Relaxed structures: amorphous SiO2/HfO2 with an oxide layer of 50% Po and 50% Y

Each slab has the added oxide between SiO2 below and HfO2 above. Learned potentials melted, quenched and relaxed it. DFT then relaxed only its middle, for up to 12 steps.

A slab (Hf24O110Po4Si24Y4), relaxed in r2SCAN:
166
Lattice="10.5 0 0 0 10.5 0 0 0 29" pbc="T T F"
O 1.002 2.716 5.19
O 2.278 7.878 5.211
O 2.104 0.169 5.252
O 9.487 4.816 5.307
O 1.642 5.239 5.318
O 3.65 2.209 5.455
O 10.461 9.365 5.514
Si 0.465 4.179 5.732
Si 2.14 1.703 5.804
Si 1.547 9.244 5.793
O 4.192 6.049 5.897
Si 2.596 6.413 5.916
O 9.032 7.354 5.897
O 7.857 9.764 5.86
O 6.905 5.936 5.955
O 5.622 3.816 6.054
O 6.033 1.217 6.226
Si 8.516 5.862 6.168
Si 9.152 8.893 6.326
Si 4.952 2.414 6.402
Si 5.515 5.344 6.569
Si 6.982 0.121 6.929
O 0.287 3.91 7.322
O 2.01 1.713 7.441
O 1.738 9.137 7.397
O 2.138 6.531 7.471
O 8.753 5.523 7.732
O 6.092 9.52 7.759
O 8.085 0.843 7.912
O 4.447 2.524 7.953
O 9.304 9.105 7.961
O 5.449 5.414 8.205
O 3.814 0.083 8.32
Si 2.284 7.912 8.294
Si 9.769 4.477 8.422
Si 3.244 1.565 8.483
O 3.886 8.082 8.542
Si 4.805 9.402 8.73
O 8.735 3.337 8.843
Si 8.285 1.831 9.182
O 0.226 5.151 9.531
O 1.364 7.722 9.571
Po 8.296 8.145 9.61
O 6.832 1.806 9.85
O 2.587 1.716 9.947
Si 5.44 5.491 9.881
O 9.408 1.379 10.21
O 5.447 9.538 10.184
Si 0.629 6.504 10.317
O 5.586 3.962 10.443
O 3.974 5.898 10.536
O 6.525 6.555 10.476
O 9.671 7.115 10.727
Si 6.045 2.542 11.044
O 8.605 9.555 10.958
O 0.739 10.432 11.059
Si 2.102 0.79 11.225
Si 9.677 0.286 11.37
O 3.195 10.104 11.432
O 4.983 1.384 11.484
Si 4.8 10.259 11.506
O 1.581 6.156 11.57
Si 3.14 5.715 11.926
O 6.923 2.738 12.364
O 3.06 4.183 12.41
O 1.967 1.773 12.486
O 8.701 4.606 12.598
O 5.493 9.447 12.683
O 9.401 0.714 12.859
O 3.789 6.716 13.068
Y 6.302 7.144 13.127
Si 2.099 3.183 13.312
Si 7.413 3.929 13.348
Po 10.018 5.92 13.429
O 0.635 3.853 13.579
O 6.335 5.072 13.626
O 8.478 7.313 13.643
Si 3.148 7.08 14.649
O 2.786 8.678 14.564
Po 6.271 10.488 14.578
O 7.853 3.175 14.738
O 1.82 6.188 14.735
O 2.646 2.893 14.791
O 6.46 8.513 14.821
Y 9.604 1.32 14.942
O 9.684 5.62 15.393
O 8.053 10.429 15.572
O 4.295 6.686 15.711
Y 1.335 4.335 15.872
Y 8.355 8.086 15.886
O 0.301 10.054 15.92
Po 2.526 10.239 15.899
O 4.873 10.416 15.978
O 10.088 2.933 16.268
Hf 8.12 4.55 16.319
O 7.203 6.348 16.467
O 3.158 9.118 17.389
Hf 5.189 6.223 17.51
O 6.513 4.268 17.651
O 3.954 4.539 17.67
O 1.158 1.124 17.881
O 3.751 1.289 17.877
O 0.845 8.146 17.941
O 5.84 8.193 17.942
O 6.255 1.243 17.962
O 1.28 4.259 17.993
O 9.116 4.543 17.96
O 8.632 8.793 18.01
Hf 10.416 9.865 18.039
Hf 4.988 10.045 18.204
O 9.113 0.981 18.323
Hf 4.936 2.893 18.317
Hf 10.268 2.793 18.399
O 3.558 6.674 18.816
Hf 2.219 8.125 19.343
Hf 2.528 4.864 19.375
Hf 7.389 7.951 19.398
Hf 2.424 1.186 19.489
Hf 7.541 1.315 19.495
Hf 7.748 4.761 19.506
O 6.151 6.213 19.62
O 3.534 3.006 19.747
O 8.657 6.487 19.705
O 3.632 9.907 19.701
O 8.758 2.96 19.807
O 6.519 9.925 19.845
O 6.227 2.939 19.926
O 0.949 9.941 19.869
O 0.996 2.716 19.992
O 1.302 6.382 19.997
O 2.189 1.145 21.578
O 7.436 1.141 21.566
O 2.192 4.643 21.584
O 7.439 4.648 21.568
O 2.189 8.138 21.578
O 7.437 8.14 21.573
O 4.909 1.134 21.766
O 10.165 1.144 21.767
O 4.914 4.637 21.775
O 10.166 4.64 21.772
O 4.913 8.134 21.772
O 10.164 8.142 21.766
Hf 6.025 2.886 22.05
Hf 0.782 2.892 22.066
Hf 0.783 6.391 22.063
Hf 6.031 6.387 22.06
Hf 0.78 9.891 22.057
Hf 6.027 9.887 22.055
Hf 3.445 1.133 23.163
Hf 8.692 1.141 23.151
Hf 3.448 4.634 23.168
Hf 8.692 4.64 23.155
Hf 3.445 8.133 23.163
Hf 8.695 8.141 23.154
O 2.153 2.886 23.541
O 7.4 2.893 23.517
O 2.153 6.393 23.54
O 7.402 6.392 23.534
O 2.153 9.89 23.529
O 7.401 9.897 23.524
O 4.596 2.881 23.585
O 9.84 2.89 23.587
O 4.596 6.383 23.59
O 9.842 6.393 23.581
O 4.596 9.883 23.588
O 9.842 9.891 23.58

A slab (Hf24O110Po4Si24Y4), relaxed in r2SCAN:
166
Lattice="10.5 0 0 0 10.5 0 0 0 29" pbc="T T F"
O 3.56 4.599 5.109
O 1.228 3.155 5.312
O 5.62 2.829 5.436
O 6.222 5.467 5.364
O 1.014 5.761 5.462
O 0.452 0.403 5.707
O 6.392 0.08 5.82
Si 5.069 4.354 5.756
Si 2.032 4.522 5.761
O 8.871 6.285 5.777
O 6.923 8.059 5.885
O 0.21 8.219 5.967
Si 7.275 6.494 6.118
Si 0.953 1.858 6.273
Si 10.4 6.647 6.263
Si 6.131 1.59 6.388
Si 10.399 9.663 6.64
Si 7.186 9.444 6.699
O 8.786 9.761 6.81
O 2.431 1.623 6.883
O 7.603 1.926 6.947
O 10.278 2.245 7.327
O 4.848 4.446 7.363
O 2.263 4.556 7.373
O 5.017 1.381 7.541
O 8.531 4.134 7.703
O 7.056 6.276 7.71
Si 8.781 2.547 7.835
O 0.083 6.417 7.874
Si 3.51 1.493 8.075
O 0.661 9.747 8.085
O 6.623 9.384 8.235
Si 3.548 4.322 8.332
Si 7.683 5.137 8.641
O 3.064 0.186 8.884
O 3.448 2.837 8.979
Si 1.764 9.828 9.299
O 8.805 2.199 9.404
Si 10.302 6.003 9.392
O 6.523 4.442 9.525
O 3.602 5.353 9.56
O 8.726 5.844 9.639
O 0.585 4.602 9.683
Si 6.7 9.44 9.869
O 2.452 8.495 9.966
O 7.843 0.02 10.31
O 0.93 0.049 10.467
O 5.357 10.161 10.46
O 0.19 7.024 10.604
Si 8.348 1.456 10.744
O 6.989 8.081 10.652
Po 5.11 5.23 10.981
O 1.242 2.578 11.236
Si 0.582 4.033 11.197
Si 3.08 8.204 11.453
Si 0.669 1.107 11.629
O 7.372 2.465 11.626
O 4.301 7.123 11.564
O 9.541 3.958 11.667
O 9.554 1.193 11.814
Si 4.99 10.389 12.037
O 7.271 5.251 12.142
Si 0.633 6.689 12.143
O 1.254 5.161 12.171
O 3.642 9.495 12.242
O 4.511 1.449 12.267
Si 8.073 3.862 12.281
O 1.885 7.679 12.457
O 4.291 4.144 12.601
Y 7.593 7.37 12.637
O 1.295 0.614 12.996
O 6.224 9.998 13.029
O 9.898 6.893 13.186
Si 4.201 2.66 13.328
O 8.148 3.494 13.858
O 2.748 2.496 14.037
O 5.925 6.551 14.107
Y 7.216 1.298 14.177
Si 1.701 1.316 14.376
O 5.423 2.595 14.419
Po 3.889 6.636 14.428
O 8.175 8.159 14.624
O 0.312 1.788 15.117
O 2.376 0.216 15.297
Y 6.463 4.425 15.341
Hf 9.8 7.198 15.379
O 4.233 8.28 15.387
O 7.342 0.029 15.8
O 0.636 5.758 15.831
Y 6.366 8.535 15.803
O 4.381 5.337 15.943
O 0.639 8.584 15.863
Po 9.622 3.347 15.973
O 8.236 5.644 15.969
O 7.732 2.628 16.093
Po 1.155 10.238 16.917
O 9.661 1.958 17.54
O 6.274 4.504 17.618
O 2.962 9.459 17.619
O 9.367 9.784 17.632
O 6.216 7.047 17.686
O 9.559 7.136 17.672
O 5.993 9.642 17.703
Hf 7.775 0.444 17.779
O 2.828 1.586 17.79
Hf 0.903 5.916 17.82
O 2.76 6.796 17.811
O 5.976 1.679 17.869
O 9.747 4.529 18.011
Hf 4.521 5.744 18.015
Hf 7.962 5.705 18.119
Hf 4.379 0.395 18.241
O 1.785 4.271 18.326
O 4.333 4.164 19.2
Hf 9.581 8.523 19.235
O 0.939 9.387 19.193
Hf 2.617 2.824 19.297
Hf 9.542 2.933 19.348
Hf 6.125 3.098 19.265
Hf 2.649 8.271 19.297
Hf 6.148 8.373 19.359
O 7.779 9.572 19.481
O 7.947 1.708 19.633
O 7.843 4.237 19.556
O 0.869 6.896 19.713
O 4.498 6.916 19.727
O 7.886 7.001 19.737
O 4.376 9.473 19.699
O 4.415 1.698 19.843
O 0.821 2.016 19.833
O 2.631 2.885 21.436
O 6.133 2.888 21.433
O 9.625 2.891 21.437
O 2.647 8.134 21.429
O 6.14 8.137 21.429
O 9.633 8.139 21.436
O 2.636 0.359 21.625
O 6.14 0.362 21.624
O 9.638 0.361 21.628
O 2.639 5.607 21.629
O 6.139 5.609 21.631
O 9.639 5.613 21.639
Hf 0.887 1.475 21.918
Hf 4.387 1.476 21.914
Hf 7.887 1.48 21.916
Hf 0.891 6.722 21.919
Hf 4.391 6.725 21.915
Hf 7.888 6.728 21.921
Hf 2.637 4.138 23.021
Hf 6.136 4.139 23.021
Hf 9.635 4.14 23.026
Hf 2.641 9.387 23.014
Hf 6.14 9.39 23.014
Hf 9.639 9.391 23.019
O 0.889 0.034 23.445
O 4.388 0.038 23.439
O 7.89 0.04 23.442
O 0.881 2.843 23.392
O 4.386 2.845 23.388
O 7.88 2.846 23.394
O 4.385 5.288 23.447
O 0.896 8.093 23.386
O 4.395 8.096 23.387
O 7.885 8.098 23.393
O 0.891 5.285 23.451
O 7.886 5.29 23.451

A slab (Hf24O110Po4Si24Y4), relaxed in r2SCAN:
166
Lattice="10.5 0 0 0 10.5 0 0 0 29" pbc="T T F"
O 8.038 7.598 5.06
O 1.297 8.131 5.146
O 9.515 9.741 5.083
O 1.598 0.231 5.31
O 1.614 5.299 5.263
O 8.597 4.931 5.446
O 6.602 9.758 5.539
O 2.584 2.646 5.559
Si 0.568 9.525 5.643
Si 8.099 9.102 5.69
O 4.185 0.449 6.021
Si 8.619 6.443 6.024
Si 1.216 6.733 5.986
Si 2.69 1.112 6.142
O 0.085 3.268 6.058
Si 1.607 3.85 6.067
O 10.165 6.702 6.426
Si 9.147 3.828 6.521
O 7.977 2.748 6.687
Si 5.559 10.349 6.679
O 2.138 6.81 7.321
O 8.351 9.051 7.302
O 0.426 9.484 7.269
O 6.371 1.012 7.426
O 7.773 6.522 7.397
O 2.039 4.202 7.586
O 2.243 1.185 7.712
O 9.152 0.88 7.887
Si 7.746 1.691 7.883
O 5.19 9.317 7.911
O 9.245 4.48 8.029
Si 9.56 9.828 8.057
Si 2.451 5.575 8.334
Si 8.066 5.465 8.577
O 4.051 5.562 8.579
O 6.657 4.666 8.656
Si 2.87 0.875 9.177
O 4.482 1.158 9.258
O 7.569 2.247 9.376
Si 4.775 9.981 9.366
Si 5.328 5.201 9.523
O 9.675 9.094 9.461
O 3.111 9.77 9.524
O 1.546 5.62 9.654
O 8.613 6.067 9.96
O 10.063 2.122 10.262
O 2.112 1.676 10.396
O 5.842 6.449 10.503
O 5.726 9.666 10.585
Si 8.496 2.3 10.701
O 4.649 4.2 10.664
Si 10.308 8.847 10.942
Si 0.667 1.331 11.107
O 0.977 7.697 11.109
O 0.61 10.247 11.105
Si 1.255 6.109 11.156
O 8.368 3.788 11.33
Si 8.83 5.324 11.387
O 8.098 1.186 11.742
O 10.4 5.436 11.789
O 9.047 8.588 11.863
O 2.61 5.584 11.955
Si 3.971 4.69 12.069
Si 6.232 6.54 12.102
Y 7.285 9.753 12.114
O 7.726 5.964 12.398
O 0.619 1.796 12.681
Po 3.924 1.287 12.818
O 5.105 5.583 12.856
O 3.775 3.353 13.015
O 6.086 7.9 12.96
O 5.693 0.718 13.502
O 0.927 9.638 13.618
O 8.646 10.326 14.147
O 1.112 4.412 14.193
Po 10.385 0.787 14.341
O 0.682 7.134 14.398
O 3.083 1.231 14.613
Si 1.444 8.532 14.691
O 3.085 8.493 14.724
Si 0.314 5.643 14.937
Y 5.061 7.328 14.973
O 9.264 5.41 15.223
O 8.728 2.296 15.319
O 3.665 5.698 15.283
Y 7.037 0.665 15.409
Po 7.603 4.084 15.486
Po 2.672 4.091 15.56
O 6.348 5.877 16.05
O 5.613 9.4 15.977
O 6.071 2.488 16.057
O 1.133 9.328 16.108
Y 3.417 10.238 16.125
O 1.19 5.515 16.339
O 7.548 4.072 17.638
O 7.291 0.491 17.738
O 4.737 7.555 17.715
O 2.126 0.574 17.837
O 4.73 0.607 17.798
O 2.291 3.671 17.782
O 10.082 0.611 17.866
O 4.935 4.099 17.94
O 10.027 7.568 17.89
O 10.236 4.03 18.047
O 2.016 7.599 18.031
O 7.262 7.651 17.969
Hf 5.93 2.326 18.113
Hf 5.997 5.9 18.067
Hf 5.983 9.262 18.105
Hf 0.702 9.29 18.184
Hf 0.685 5.931 18.28
Hf 0.704 2.266 18.373
Hf 8.598 0.552 19.372
Hf 3.476 4.066 19.419
Hf 8.685 4.072 19.418
Hf 3.42 7.559 19.408
Hf 8.617 7.592 19.424
Hf 3.395 0.57 19.455
O 4.507 5.861 19.613
O 4.511 9.309 19.558
O 9.723 9.338 19.638
O 4.506 2.297 19.66
O 7.229 2.349 19.739
O 9.72 5.845 19.72
O 9.742 2.272 19.77
O 1.988 5.695 19.825
O 7.219 5.721 19.776
O 1.97 2.264 19.913
O 1.957 9.399 19.86
O 7.205 9.395 19.853
O 3.11 0.56 21.528
O 8.36 0.56 21.532
O 3.107 4.06 21.53
O 8.36 4.06 21.534
O 3.11 7.56 21.526
O 8.361 7.559 21.532
O 0.581 0.56 21.72
O 5.832 0.56 21.724
O 0.58 4.061 21.724
O 5.83 4.058 21.724
O 0.581 7.561 21.723
O 5.834 7.559 21.723
Hf 1.696 2.311 22.011
Hf 6.947 2.31 22.016
Hf 1.695 5.812 22.01
Hf 6.947 5.808 22.014
Hf 1.697 9.31 22.009
Hf 6.948 9.31 22.014
Hf 4.36 0.558 23.114
Hf 9.613 0.559 23.115
Hf 4.359 4.058 23.114
Hf 9.61 4.059 23.118
Hf 4.36 7.559 23.111
Hf 9.611 7.56 23.116
O 0.258 2.308 23.538
O 3.064 2.312 23.486
O 5.507 2.309 23.541
O 8.316 2.312 23.491
O 0.257 5.81 23.539
O 3.063 5.814 23.485
O 5.505 5.808 23.536
O 8.314 5.811 23.49
O 0.258 9.31 23.537
O 3.065 9.313 23.483
O 5.507 9.308 23.537
O 8.316 9.312 23.489

A slab (Hf24O110Po4Si24Y4), relaxed in r2SCAN:
166
Lattice="10.5 0 0 0 10.5 0 0 0 30" pbc="T T F"
O 3.55 8.438 5.444
O 6.117 7.909 5.505
O 0.806 8.001 5.638
O 8.722 7.001 5.676
O 2.307 5.9 5.885
O 5.354 0.035 6.103
O 6.654 5.325 6.146
Si 2.321 7.546 6.066
Si 4.986 8.916 6.13
Si 7.18 6.887 6.236
O 6.625 2.439 6.508
Si 10.06 7.42 6.542
Si 6.469 0.862 7.028
O 7.717 10.283 6.972
O 0.992 3.598 7.079
Si 6.401 3.985 7.089
Si 1.484 5.181 7.133
O 0.138 6.085 7.303
O 9.618 8.591 7.594
O 4.889 4.062 7.658
O 7.299 7.582 7.722
O 2.421 7.739 7.681
O 4.834 8.659 7.737
Si 8.091 9.01 7.959
O 7.447 4.266 8.288
Si 1.266 2.675 8.414
O 2.571 5.163 8.359
O 0.709 1.144 8.526
Si 3.432 8.661 8.531
O 2.777 10.134 8.524
O 2.889 2.609 8.605
O 6.251 1.048 8.653
Si 3.678 4.028 8.725
O 7.809 9.508 9.454
Si 1.745 0.338 9.557
O 0.569 3.496 9.639
Si 7.567 4.937 9.761
O 8.721 6.075 9.757
Si 6.944 0.3 9.929
O 0.721 7.058 9.874
O 3.657 8.111 10.033
O 4.008 3.802 10.306
O 6.256 5.615 10.414
O 0.916 9.737 10.413
O 2.493 1.3 10.649
O 8.043 3.745 10.701
Si 9.957 6.411 10.705
O 7.993 1.159 10.797
O 5.731 10.338 10.896
Si 0.803 8.254 11.006
Si 3.193 2.686 11.239
Si 0.472 3.658 11.249
Si 8.382 2.49 11.62
O 10.388 5.127 11.582
Si 3.553 7.76 11.621
O 9.868 7.772 11.676
O 9.985 2.537 11.887
O 1.934 3.488 11.908
O 4.28 6.356 11.95
Si 5.913 6.116 11.95
O 1.989 7.845 12.029
O 4.274 2.262 12.324
O 6.577 7.558 12.277
O 4.14 8.928 12.591
Po 5.991 9.593 12.759
O 7.547 2.557 12.976
O 6.412 4.998 13.011
Si 4.417 1.98 13.92
O 5.03 0.469 14.037
Si 6.942 3.752 13.957
O 5.585 3.002 14.512
O 3.084 2.393 14.735
O 0.865 5.568 14.94
O 8.014 4.106 15.075
O 1.567 9.975 15.106
Po 0.513 7.514 15.195
O 10.142 1.607 15.437
Y 0.879 3.492 15.406
O 9.029 7.179 15.696
Si 0.38 0.241 15.901
O 9.683 9.598 16.027
Po 7.702 8.992 16.091
Po 4.104 2.973 16.829
O 4.2 0.982 17.013
Y 8.327 5.499 17.016
O 1.401 7.755 16.979
Y 2.919 9.707 17.001
O 7.173 0.251 17.062
Y 8.347 2.276 17.05
O 2.173 3.635 17.096
O 9.996 3.901 17.152
O 6.856 7.504 17.172
O 1.141 0.493 17.318
O 6.778 3.906 17.389
O 9.606 1.683 18.737
O 10.008 6.016 18.698
O 4.842 9.137 18.689
O 4.435 2.89 18.823
Hf 0.835 4.133 18.829
O 2.057 5.753 19.04
O 4.908 5.783 18.988
O 10.149 9.215 19.047
O 2.192 9.315 19.02
Hf 6.186 0.291 19.148
O 7.089 2.153 19.117
O 7.441 5.77 19.094
Hf 0.853 7.524 19.238
O 7.382 9.169 19.163
O 1.734 2.308 19.288
Hf 6.104 7.477 19.323
Hf 0.728 0.492 19.394
Hf 6.107 4.106 19.388
O 9.869 3.918 20.28
O 4.607 0.613 20.382
Hf 8.658 2.155 20.517
Hf 3.486 5.745 20.546
Hf 8.852 5.737 20.549
Hf 3.542 9.294 20.535
Hf 3.332 2.386 20.564
Hf 8.811 9.195 20.604
O 9.968 7.434 20.814
O 4.668 7.578 20.769
O 7.328 0.434 20.949
O 9.883 0.5 20.939
O 4.668 4.037 20.913
O 2.134 7.551 20.924
O 2.145 0.466 21.014
O 7.434 3.988 20.991
O 2.126 4.096 20.994
O 7.396 7.448 20.997
O 3.28 2.261 22.664
O 8.53 2.259 22.663
O 3.281 5.75 22.663
O 8.53 5.756 22.662
O 3.284 9.251 22.658
O 8.536 9.253 22.662
O 0.751 2.254 22.853
O 6.001 2.256 22.857
O 0.752 5.753 22.854
O 6.002 5.753 22.859
O 0.756 9.254 22.861
O 6.007 9.252 22.851
Hf 1.867 0.505 23.143
Hf 7.119 0.506 23.139
Hf 1.871 4.005 23.145
Hf 7.12 4.005 23.145
Hf 1.871 7.503 23.141
Hf 7.122 7.503 23.144
Hf 4.533 2.254 24.25
Hf 9.782 2.254 24.247
Hf 9.784 5.753 24.248
Hf 4.536 9.251 24.242
Hf 9.783 9.253 24.25
Hf 4.533 5.752 24.25
O 3.236 0.506 24.614
O 8.484 0.508 24.615
O 3.237 4.011 24.623
O 8.488 4.011 24.62
O 3.24 7.504 24.613
O 8.49 7.506 24.62
O 0.427 0.505 24.672
O 5.678 0.501 24.664
O 0.431 4.001 24.671
O 5.681 4 24.674
O 0.432 7.501 24.671
O 5.683 7.505 24.671

A slab (Hf24O110Po4Si24Y4), relaxed in r2SCAN:
166
Lattice="10.5 0 0 0 10.5 0 0 0 29" pbc="T T F"
O 10.174 3.996 5.063
O 0.719 6.55 5.131
O 10.313 9.225 5.224
O 7.575 3.194 5.365
O 2.319 4.42 5.442
O 6.128 1.006 5.541
O 9.475 1.37 5.455
O 4.923 3.544 5.716
Si 0.816 5 5.696
Si 9.132 2.937 5.772
Si 0.765 8.012 5.835
O 2.261 8.677 5.895
Si 6.217 2.586 6.042
O 4.152 6.164 5.984
Si 10.264 0.127 6.108
O 5.412 8.695 6.118
Si 3.755 4.588 6.215
O 3.888 0.28 6.295
O 1.303 0.606 6.324
Si 5.433 10.312 6.436
Si 2.505 10.096 6.697
Si 4.936 7.294 6.861
O 0.504 5.069 7.294
O 6.242 6.45 7.308
O 9.269 3.171 7.376
O 0.287 7.834 7.379
O 9.679 10.195 7.571
O 6.409 2.52 7.668
O 8.171 8.088 7.729
O 3.454 4.271 7.778
O 6.099 10.469 7.918
Si 9.619 8.668 8.129
Si 9.75 4.507 8.161
O 4.032 7.667 8.165
O 8.523 5.543 8.287
Si 7.463 6.754 8.3
O 2.544 9.824 8.289
Si 6.594 1.3 8.729
O 8.202 1.073 9.052
Si 3.493 3.358 9.118
O 3.744 1.795 9.158
Si 3.322 8.721 9.206
O 10.096 4.068 9.668
O 9.688 9.233 9.685
O 6.954 6.942 9.812
O 2.046 3.477 9.943
O 4.665 4.144 9.938
Si 9.338 0.357 9.954
O 0.144 1.409 9.969
O 6.103 1.432 10.249
O 2.163 8.024 10.162
O 4.306 9.44 10.22
Si 0.566 2.933 10.33
Y 4.157 0.828 11.084
Si 6.732 6.64 11.367
O 8.81 0.321 11.51
Si 5.024 4.185 11.5
O 6.445 5.043 11.667
Si 1.785 8.476 11.689
O 0.412 3.24 11.946
O 5.33 7.328 11.861
O 0.272 7.833 11.94
O 3.793 5.143 12.086
O 1.839 10.019 12.118
O 5.011 2.777 12.235
O 7.983 7.312 12.162
Po 7.301 1.572 12.263
Po 0.986 5.191 12.38
O 6.025 0.12 12.727
Si 4.126 6.587 12.716
O 2.785 7.507 12.652
Si 9.449 7.5 12.885
O 9.816 5.934 13.29
O 8.829 1.733 13.77
Y 0.303 0.278 13.867
O 9.379 8.659 14.012
O 1.771 4.912 14.129
O 4.773 6.401 14.18
Po 5.542 8.721 14.32
O 1.368 2.004 14.556
O 1.617 9.665 15.117
O 7.671 4.408 15.272
O 6.864 7.461 15.272
O 6.478 9.95 15.545
Hf 8.495 2.586 15.57
Hf 6.086 5.47 15.622
O 6.75 1.924 15.693
Po 1.948 3.475 15.696
O 4.035 8.529 15.756
O 3.763 0.595 16.017
Y 8.435 9.039 16.029
O 9.495 0.609 16.083
O 4.614 4.232 16.069
Si 2.874 9.726 16.069
O 10.497 3.705 16.431
Hf 5.56 0.841 16.878
O 5.75 5.981 17.586
O 2.519 9.259 17.604
O 2.851 2.927 17.785
O 8.3 5.922 17.799
O 7.553 10.372 17.829
O 8.617 2.614 17.893
O 9.766 8.982 17.851
O 3.103 5.95 17.993
Y 4.451 7.808 18.032
Hf 9.469 0.683 18.142
O 5.638 2.501 18.055
Hf 4.492 4.267 18.121
Hf 9.653 4.533 18.19
O 5.108 9.904 18.281
O 0.195 6.413 18.379
Si 10.032 7.818 18.946
O 0.831 0.874 18.97
O 0.78 4.194 19.373
Hf 7.14 6.106 19.417
Hf 2.034 2.551 19.537
Hf 1.934 6.056 19.538
O 6.124 7.835 19.527
Hf 2.173 9.723 19.526
Hf 7.06 2.626 19.566
O 5.989 4.421 19.63
Hf 6.696 9.859 19.614
O 8.558 4.369 19.941
O 8.731 7.663 19.91
O 3.278 7.908 19.932
O 0.793 8.216 19.865
O 3.185 0.899 20.029
O 8.584 0.866 19.969
O 3.274 4.328 19.985
O 6.013 1.062 20.187
O 2.178 2.646 21.638
O 7.429 2.649 21.643
O 2.17 6.132 21.641
O 7.42 6.133 21.643
O 2.177 9.636 21.64
O 7.429 9.636 21.641
O 4.704 2.642 21.835
O 9.953 2.638 21.833
O 4.696 6.141 21.842
O 9.946 6.135 21.837
O 4.699 9.637 21.837
O 9.953 9.633 21.829
Hf 3.588 0.891 22.125
Hf 8.839 0.885 22.123
Hf 3.582 4.389 22.128
Hf 8.829 4.385 22.129
Hf 3.582 7.888 22.128
Hf 8.834 7.884 22.125
Hf 0.92 2.638 23.221
Hf 6.171 2.641 23.225
Hf 0.915 6.133 23.225
Hf 6.166 6.138 23.229
Hf 0.919 9.633 23.221
Hf 6.169 9.638 23.223
O 2.211 0.889 23.589
O 7.462 0.89 23.59
O 10.272 0.883 23.648
O 2.206 4.387 23.599
O 7.456 4.389 23.604
O 2.207 7.886 23.596
O 7.459 7.886 23.594
O 5.022 0.889 23.651
O 5.015 4.389 23.657
O 10.265 4.385 23.655
O 5.018 7.893 23.658
O 10.268 7.886 23.653
